Relaxed surfaces of MnRhGe (Ima2)

Miller indices refer to the conventional cell with roughly a = 7.2 Å, b = 11.3 Å, c = 6.5 Å. A slab's termination, or an adsorbate's site, needn't be the most stable one. Unless it was free, the lattice is the bulk crystal's, which may come from another functional.

A (231) slab (24 Ge, 24 Mn and 24 Rh atoms, net moment 95.6 μB), relaxed in RPBE with the first 36 atoms held:
72
Lattice="7.5155 0 0 -2.4408 14.9296 0 0 0 23.073" pbc="T T F"
Ge 3.421 4.741 9.602
Ge 0.517 7.231 9.608
Ge 2.152 12.15 9.67
Ge -0.752 14.639 9.676
Mn 2.929 2.111 9.81
Mn 4.14 13.908 9.799
Mn 5.507 6.467 9.923
Mn 1.977 9.496 9.933
Rh -0.809 9.281 10.097
Rh 5.557 3.623 10.263
Rh 4.337 11.088 10.263
Mn -0.483 12.058 10.315
Rh 0.187 1.553 10.413
Mn 0.882 4.741 10.541
Ge 5.233 1.159 10.653
Rh 2.76 6.9 10.652
Ge 4.47 8.698 11.039
Rh 1.315 14.102 10.968
Ge 0.477 10.188 12.034
Ge 5.088 12.678 12.04
Ge 1.649 2.667 12.102
Ge 6.26 5.157 12.108
Mn 3.637 4.425 12.231
Mn -0.015 7.559 12.242
Mn 1.474 0.013 12.365
Mn 2.562 11.914 12.355
Rh 3.762 14.728 12.529
Rh 3.833 1.606 12.695
Mn 6.529 2.576 12.747
Rh 2.613 9.071 12.695
Rh 4.758 7.001 12.845
Mn 5.454 10.188 12.973
Ge 2.289 6.606 13.085
Rh -0.185 12.347 13.084
Rh 0.811 4.62 13.4
Ge 1.526 14.146 13.471
Ge 3.28 1.615 7.183
Ge 3.747 14.03 7.168
Ge 5.002 6.523 7.276
Ge 2.038 9.045 7.283
Mn 4.74 3.935 7.53
Mn -0.475 8.286 7.508
Mn 0.846 0.827 7.558
Mn 3.38 11.48 7.564
Mn 2.367 6.45 7.82
Rh 2.012 3.663 7.918
Mn 1.143 13.938 7.936
Ge 5.765 10.554 7.994
Rh -1.644 13.016 8.017
Rh -0.37 5.506 8.096
Rh 0.673 10.949 8.078
Rh 5.51 1.258 8.228
Ge -0.323 3.067 8.273
Rh 4.235 8.629 8.476
Mn 0.621 9.948 14.621
Mn 4.709 12.88 14.584
Ge -0.059 0.647 14.665
Ge 4.562 3.192 14.67
Ge 6.183 8.108 14.691
Ge 3.259 10.545 14.682
Mn 2.015 2.492 14.754
Mn 6.019 5.462 14.786
Rh 3.235 5.249 14.885
Rh 0.906 7.15 14.959
Rh -0.285 14.602 14.991
Rh 1.909 12.487 15.139
Mn 3.574 7.974 15.159
Mn 4.93 0.718 15.288
Rh 6.94 2.976 15.351
Rh 5.543 10.335 15.546
Ge -0.463 12.248 15.741
Ge 1.001 4.834 15.944

A (231) slab (24 Ge, 24 Mn and 24 Rh atoms, net moment 95.5 μB), relaxed in RPBE with the first 36 atoms held:
72
Lattice="7.5155 0 0 -2.4408 14.9296 0 0 0 23.073" pbc="T T F"
Ge 1.001 4.834 5.879
Ge -0.463 12.248 6.082
Rh 5.543 10.335 6.277
Mn 4.93 0.718 6.535
Rh 6.94 2.976 6.472
Mn 3.574 7.974 6.664
Rh 1.909 12.487 6.684
Rh -0.285 14.602 6.832
Rh 3.235 5.249 6.938
Rh 0.906 7.15 6.864
Mn 6.019 5.462 7.037
Mn 2.015 2.492 7.069
Ge 6.183 8.108 7.132
Ge 3.259 10.545 7.141
Ge -0.059 0.647 7.158
Ge 4.562 3.192 7.153
Mn 0.621 9.948 7.202
Mn 4.709 12.88 7.239
Rh 0.811 4.62 8.423
Ge 1.526 14.146 8.352
Ge 2.289 6.606 8.738
Rh -0.185 12.347 8.739
Mn 5.454 10.188 8.85
Rh 4.758 7.001 8.978
Rh 3.833 1.606 9.128
Mn 6.529 2.576 9.076
Rh 2.613 9.071 9.128
Rh 3.762 14.728 9.294
Mn 1.474 0.013 9.458
Mn 2.562 11.914 9.468
Mn 3.637 4.425 9.592
Mn -0.015 7.559 9.581
Ge 1.649 2.667 9.721
Ge 6.26 5.157 9.715
Ge 0.477 10.188 9.789
Ge 5.088 12.678 9.783
Ge 4.431 8.786 10.82
Rh 1.378 14.214 10.879
Ge 5.383 1.304 11.077
Rh 2.77 6.927 11.159
Mn 0.803 4.605 11.399
Mn -0.456 12.049 11.5
Rh 0.286 1.768 11.67
Rh 5.645 3.728 11.735
Rh -0.832 9.295 11.749
Rh 4.427 11.166 11.699
Mn 5.49 6.545 11.808
Mn 1.996 9.561 11.848
Mn 3.058 2.062 11.881
Mn 4.16 13.993 11.939
Ge 3.389 4.749 12.146
Ge 0.529 7.205 12.122
Ge 2.148 12.202 12.085
Ge -0.733 14.649 12.101
Rh 4.215 8.647 13.371
Rh 5.455 1.227 13.54
Rh 1.906 3.535 13.735
Rh -0.437 5.536 13.711
Rh 0.686 10.977 13.732
Rh -1.674 12.997 13.75
Ge -0.482 3.095 13.894
Ge 5.788 10.539 13.908
Mn 1.096 13.877 13.915
Mn 2.295 6.394 13.985
Mn 0.773 0.791 14.245
Mn 3.352 11.447 14.237
Mn 4.559 3.949 14.299
Mn -0.474 8.253 14.266
Ge 3.208 1.564 14.545
Ge 4.936 6.518 14.479
Ge 2.005 9.03 14.498
Ge 3.714 13.99 14.581

A (231) slab with O added as an adsorbate (24 Ge, 24 Mn, 1 O and 24 Rh atoms, net moment 94.9 μB), relaxed in RPBE with the first 36 atoms held:
73
Lattice="7.5155 0 0 -2.4408 14.9296 0 0 0 23.073" pbc="T T F"
Ge 3.28 1.615 5.933
Ge 3.747 14.03 5.918
Ge 5.002 6.523 6.026
Ge 2.038 9.045 6.033
Mn 0.846 0.827 6.308
Mn 4.74 3.935 6.28
Mn -0.475 8.286 6.258
Mn 3.38 11.48 6.314
Mn 2.367 6.45 6.57
Rh 2.012 3.663 6.668
Ge 5.765 10.554 6.744
Mn 1.143 13.938 6.686
Rh -0.37 5.506 6.846
Rh 0.673 10.949 6.828
Rh -1.644 13.016 6.767
Rh 5.51 1.258 6.978
Ge -0.323 3.067 7.023
Rh 4.235 8.629 7.226
Ge 3.421 4.741 8.352
Ge 0.517 7.231 8.358
Ge 2.152 12.15 8.42
Ge -0.752 14.639 8.426
Mn 4.14 13.908 8.549
Mn 2.929 2.111 8.56
Mn 5.507 6.467 8.673
Mn 1.977 9.496 8.683
Rh -0.809 9.281 8.847
Rh 5.557 3.623 9.013
Rh 4.337 11.088 9.013
Mn -0.483 12.058 9.065
Rh 0.187 1.553 9.163
Mn 0.882 4.741 9.291
Ge 5.233 1.159 9.403
Rh 2.76 6.9 9.402
Rh 1.315 14.102 9.718
Ge 4.47 8.698 9.789
Ge 0.464 10.204 10.8
Ge 5.074 12.68 10.774
Ge 1.664 2.642 10.853
Ge 6.25 5.158 10.862
Mn 3.647 4.396 10.985
Mn -0.056 7.594 11.05
Mn 2.572 11.854 11.167
Mn -1.05 14.917 11.176
Rh 3.867 1.652 11.424
Rh 3.714 14.713 11.389
Mn 6.562 2.531 11.51
Rh 2.588 9.047 11.525
Rh 4.796 7.052 11.62
Ge 2.297 6.522 11.735
Mn 5.387 10.154 11.653
Rh 0.788 4.554 12.114
Rh -0.334 12.23 12.078
Ge 1.383 14.122 12.117
Ge 4.661 3.331 13.26
Mn 0.738 9.935 13.435
Mn 4.778 12.901 13.373
Ge 7.405 0.649 13.465
Mn 6.068 5.548 13.548
Ge -1.307 8.153 13.511
Ge 3.327 10.559 13.495
Rh 3.232 5.271 13.61
Rh 0.951 7.168 13.622
Mn 2.122 2.47 13.658
Rh 1.999 12.567 13.831
Rh -0.304 14.546 13.847
Mn 3.589 7.976 13.894
Mn 4.745 0.808 13.989
Rh 6.948 2.983 14.086
Rh 5.699 10.471 14.152
Ge 0.995 4.864 14.645
Ge -0.287 12.257 14.724
O 3.075 1.243 14.818
